Relaxed structures from a DFT study of P on C's site next to a vacancy of C in SiC (P63mc); 4H polytype, on the quasi-cubic site of C and the quasi-cubic site of C

They can include metastable forms, forms that only their symmetry keeps from distorting, and reference structures, such as a clean host or a free molecule. Many lattices were held, and may come from another functional. Learned potentials proposed many of the starting structures, and made any amorphous part.

A supercell with the defect (78 C, 1 P and 80 Si atoms, charge +2, net moment 1 μB), relaxed in HSE06:
159
Lattice="-6.1558 10.6622 0 7.6948 -2.6655 -10.0772 -12.3116 -5.3311 0" pbc="T T T"
Si -3.077 0.003 -10.076
Si 6.153 -0.004 -10.075
Si 0.007 5.324 -10.075
C -6.156 -5.333 -8.184
C -3.086 -5.327 -8.19
P 1.638 -2.787 -8.196
C -7.69 -2.653 -8.191
C -4.631 -2.658 -8.19
C -1.578 -2.659 -8.191
C 4.696 -2.67 -8.187
C -9.224 -0.001 -8.189
C -6.149 0.004 -8.192
C -3.07 0.015 -8.184
C -0.018 0.033 -8.188
C 3.105 0.031 -8.189
C -7.695 2.647 -8.195
C -10.73 2.678 -8.191
C -4.619 2.656 -8.204
C 1.537 2.672 -8.188
C -1.58 2.757 -8.185
C -6.212 5.294 -8.209
C 0.043 5.353 -8.188
Si -4.618 -6.216 -7.556
Si -6.163 -3.552 -7.56
Si -3.115 -3.551 -7.559
Si -7.687 -0.884 -7.56
Si -4.616 -0.882 -7.56
Si -9.221 1.766 -7.557
Si -6.17 1.765 -7.559
Si -3.078 1.791 -7.552
Si 3.093 1.805 -7.558
Si -7.743 4.4 -7.558
Si -4.729 4.386 -7.576
Si 1.563 4.44 -7.552
Si 0.08 7.126 -7.554
Si -0.197 -3.664 -7.479
Si -1.545 -0.882 -7.546
Si 4.626 -0.888 -7.541
Si 1.56 -0.7 -7.479
Si -0.016 1.831 -7.547
Si -1.475 4.532 -7.479
Si -2.723 6.844 -7.428
C -7.697 -6.225 -5.653
C -9.238 -3.554 -5.667
C -6.161 -3.556 -5.667
C -3.082 -3.554 -5.665
C -10.769 -0.889 -5.662
C -7.692 -0.886 -5.667
C -4.616 -0.886 -5.666
C -1.535 -0.891 -5.657
C -12.297 1.778 -5.659
C -9.229 1.776 -5.664
C -6.153 1.783 -5.669
C -3.074 1.779 -5.662
C -0.005 1.781 -5.66
C -10.772 4.443 -5.662
C -7.697 4.439 -5.668
C -4.601 4.459 -5.698
C 1.54 -0.868 -5.627
C -1.524 4.441 -5.616
C -6.184 7.096 -5.624
C -3.042 7.086 -5.603
Si -7.7 -2.665 -5.055
Si -4.621 -2.666 -5.056
Si -6.155 0.003 -5.052
Si -4.61 2.664 -5.053
Si -9.222 -5.321 -5.019
Si -6.154 -5.33 -5.043
Si -10.772 -2.662 -5.036
Si -1.561 -2.658 -5.015
Si -12.289 0.008 -5.017
Si -9.231 0 -5.046
Si -3.076 -0.003 -5.045
Si -0.009 0.011 -5.019
Si -13.821 2.672 -5.007
Si -10.759 2.67 -5.032
Si -7.695 2.666 -5.042
Si -1.536 2.658 -5.021
Si -9.236 5.332 -5.042
Si -6.165 5.323 -5.025
Si -3.063 5.318 -4.99
Si -4.614 7.994 -5.043
C -10.778 -2.668 -3.151
C -7.712 -2.675 -3.17
C -4.618 -2.672 -3.165
C -9.242 -0.002 -3.16
C -6.157 0.004 -3.154
C -3.071 -0.006 -3.154
C -7.696 2.674 -3.157
C -4.615 2.678 -3.169
C -12.316 5.326 -3.154
C -9.231 5.331 -3.151
C -4.618 7.992 -3.156
C -9.234 -5.333 -3.141
C -12.309 0.001 -3.137
C -0.002 0.001 -3.14
C -13.844 2.665 -3.133
C -10.768 2.667 -3.144
C -1.541 2.66 -3.139
C -6.154 5.324 -3.147
C -3.082 5.321 -3.125
C -7.704 7.999 -3.129
Si -6.173 -1.797 -2.593
Si -7.716 0.901 -2.557
Si -4.595 0.902 -2.563
Si -10.776 6.208 -2.551
Si -10.772 -4.441 -2.518
Si -7.698 -4.447 -2.528
Si -12.313 -1.779 -2.515
Si -9.243 -1.776 -2.533
Si -3.089 -1.779 -2.525
Si -13.847 0.887 -2.51
Si -10.772 0.892 -2.515
Si -1.535 0.887 -2.512
Si -3.075 3.549 -2.508
Si -15.389 3.551 -2.519
Si -12.306 3.552 -2.515
Si -9.234 3.558 -2.517
Si -6.156 3.551 -2.522
Si -7.695 6.218 -2.518
Si -4.618 6.219 -2.512
Si -6.154 8.886 -2.516
C -6.194 -1.804 -0.695
C -7.719 0.905 -0.66
C -4.587 0.903 -0.669
C -10.771 -4.441 -0.625
C -12.317 -1.778 -0.62
C -9.248 -1.775 -0.634
C -13.852 0.887 -0.62
C -10.774 0.893 -0.619
C -1.538 0.881 -0.618
C -15.393 3.549 -0.626
C -12.312 3.549 -0.622
C -9.233 3.567 -0.614
C -6.154 3.554 -0.624
C -3.078 3.552 -0.617
C -13.856 6.214 -0.63
C -10.786 6.196 -0.64
C -7.694 6.221 -0.621
C -4.619 6.219 -0.621
C -9.261 8.87 -0.586
C -6.159 8.885 -0.622
Si -6.156 0.003 -0.276
Si -10.834 7.963 -0.154
Si -10.785 -2.668 -0.006
Si -7.734 -2.679 -0.032
Si -12.317 0 -0.002
Si -9.246 -0.004 -0.012
Si -3.07 -0.002 0.001
Si -13.854 2.661 -0.005
Si -7.694 2.678 -0.01
Si -4.616 2.674 -0.008
Si -18.46 5.331 -0.003
Si -15.398 5.321 -0.009
Si -12.329 5.315 -0.018
Si -9.233 5.345 -0.002
Si -6.154 5.332 -0.001
Si -3.078 5.332 -0.002
Si -4.618 7.993 0
